Relaxed surfaces of Nb6LiMgScO11 (P21/m)

Miller indices refer to the conventional cell with roughly a = 10.5 Å, b = 6.1 Å, c = 7.6 Å, beta = 90.0°. A slab's termination, or an adsorbate's site, needn't be the most stable one. Unless it was free, the lattice is the bulk crystal's, which may come from another functional.

A (100) slab with C added as an adsorbate (1 C, 2 Li, 2 Mg, 12 Nb, 22 O and 2 Sc atoms), relaxed in r2SCAN with the first 29 atoms held:
41
Lattice="6.0531 0 0 0 7.5875 0 0 0 25.3739" pbc="T T F"
O 3.2 0.014 6.273
Nb 4.418 6.442 7.213
O 1.481 2.298 7.304
O 4.579 2.472 7.294
Li 1.469 4.179 7.349
Nb 3.141 1.158 7.878
O 3.108 5.148 8.018
O 5.935 5.13 7.991
Nb 6.016 1.258 8.109
O 1.519 0.015 8.846
Sc 4.521 3.811 8.79
Nb 3.134 6.475 9.618
Nb 5.952 6.457 9.583
O 3.135 2.507 9.673
O 5.926 2.484 9.725
Nb 4.497 1.13 10.465
O 4.55 5.141 10.461
O 1.519 5.245 10.544
Mg 1.538 3.252 10.575
O 3 0.012 11.435
O 6.027 7.585 11.439
O 4.545 2.353 12.329
Mg 4.565 4.345 12.299
O 1.524 2.456 12.413
Nb 1.471 6.467 12.409
O 2.899 5.113 13.149
O 0.109 5.09 13.201
Nb 0.108 1.123 13.256
Nb 2.926 1.14 13.291
O 4.587 7.434 13.758
Sc 1.496 3.808 14.101
O 6.025 2.539 14.796
Nb 2.948 6.515 14.889
Nb 0.004 6.418 14.955
O 2.956 2.33 15.108
C 2.987 0.925 15.489
O 4.4 5.29 15.52
Li 4.527 3.462 15.596
O 1.502 5.178 15.56
Nb 1.004 1.125 15.855
O 5.832 7.503 16.615

A (100) slab with C added as an adsorbate (1 C, 2 Li, 2 Mg, 12 Nb, 22 O and 2 Sc atoms), relaxed in r2SCAN with the first 29 atoms held:
41
Lattice="6.0531 0 0 0 7.5875 0 0 0 25.3739" pbc="T T F"
O 3.2 0.014 6.273
Nb 4.418 6.442 7.213
O 1.481 2.298 7.304
O 4.579 2.472 7.294
Li 1.469 4.179 7.349
Nb 3.141 1.158 7.878
O 3.108 5.148 8.018
O 5.935 5.13 7.991
Nb 6.016 1.258 8.109
O 1.519 0.015 8.846
Sc 4.521 3.811 8.79
Nb 3.134 6.475 9.618
Nb 5.952 6.457 9.583
O 3.135 2.507 9.673
O 5.926 2.484 9.725
Nb 4.497 1.13 10.465
O 4.55 5.141 10.461
O 1.519 5.245 10.544
Mg 1.538 3.252 10.575
O 3 0.012 11.435
O 6.027 7.585 11.439
O 4.545 2.353 12.329
Mg 4.565 4.345 12.299
O 1.524 2.456 12.413
Nb 1.471 6.467 12.409
O 2.899 5.113 13.149
O 0.109 5.09 13.201
Nb 0.108 1.123 13.256
Nb 2.926 1.14 13.291
O 4.56 7.542 13.813
Sc 1.52 3.807 14.125
Nb 3.095 6.399 14.73
O 0.121 2.483 14.819
O 2.801 2.417 14.93
Nb 6.03 6.454 14.959
Li 4.504 3.267 15.51
O 4.55 5.178 15.453
Nb 1.288 1.025 15.791
O 1.541 5.265 15.822
O 5.538 0.358 16.218
C 1.761 6.619 16.228

A (100) slab with C added as an adsorbate (1 C, 2 Li, 2 Mg, 12 Nb, 22 O and 2 Sc atoms, net moment 2 μB), relaxed in r2SCAN with the first 29 atoms held:
41
Lattice="6.0531 0 0 0 7.5875 0 0 0 25.3739" pbc="T T F"
O 3.2 0.014 6.273
Nb 4.418 6.442 7.213
O 1.481 2.298 7.304
O 4.579 2.472 7.294
Li 1.469 4.179 7.349
Nb 3.141 1.158 7.878
O 3.108 5.148 8.018
O 5.935 5.13 7.991
Nb 6.016 1.258 8.109
O 1.519 0.015 8.846
Sc 4.521 3.811 8.79
Nb 3.134 6.475 9.618
Nb 5.952 6.457 9.583
O 3.135 2.507 9.673
O 5.926 2.484 9.725
Nb 4.497 1.13 10.465
O 4.55 5.141 10.461
O 1.519 5.245 10.544
Mg 1.538 3.252 10.575
O 3 0.012 11.435
O 6.027 7.585 11.439
O 4.545 2.353 12.329
Mg 4.565 4.345 12.299
O 1.524 2.456 12.413
Nb 1.471 6.467 12.409
O 2.899 5.113 13.149
O 0.109 5.09 13.201
Nb 0.108 1.123 13.256
Nb 2.926 1.14 13.291
O 4.543 0.008 14.034
Sc 1.501 3.774 14.117
O 0.109 2.414 14.837
Nb 2.939 6.416 14.846
O 2.923 2.451 14.875
Nb 0.1 6.486 14.966
O 1.465 5.159 15.581
Nb 1.508 1.11 15.757
Li 4.615 1.662 15.815
O 5.907 0.192 16.43
C 2.818 7.488 16.838
O 3.476 6.551 17.216

A (100) slab (2 Li, 2 Mg, 12 Nb, 22 O and 2 Sc atoms), relaxed in HSE06+D4 with the first 29 atoms held:
40
Lattice="6.0531 0 0 0 7.5875 0 0 0 25.3739" pbc="T T F"
O 3.2 0.014 6.273
Nb 4.418 6.442 7.213
O 1.481 2.298 7.304
O 4.579 2.472 7.294
Li 1.469 4.179 7.349
Nb 3.141 1.158 7.878
O 3.108 5.148 8.018
O 5.935 5.13 7.991
Nb 6.016 1.258 8.109
O 1.519 0.015 8.846
Sc 4.521 3.811 8.79
Nb 3.134 6.475 9.618
Nb 5.952 6.457 9.583
O 3.135 2.507 9.673
O 5.926 2.484 9.725
Nb 4.497 1.13 10.465
O 4.55 5.141 10.461
O 1.519 5.245 10.544
Mg 1.538 3.252 10.575
O 3 0.012 11.435
O 6.027 7.585 11.439
O 4.545 2.353 12.329
Mg 4.565 4.345 12.299
O 1.524 2.456 12.413
Nb 1.471 6.467 12.409
O 2.899 5.113 13.149
O 0.109 5.09 13.201
Nb 0.108 1.123 13.256
Nb 2.926 1.14 13.291
O 4.543 0.006 14.019
Sc 1.495 3.785 14.068
Nb 2.988 6.341 14.737
O 0.09 2.441 14.836
O 2.9 2.459 14.869
Nb 0.118 6.437 14.956
Li 4.492 3.428 15.476
O 1.56 5.138 15.546
O 4.512 5.302 15.514
Nb 1.39 1.146 15.629
O 0.19 7.571 16.559
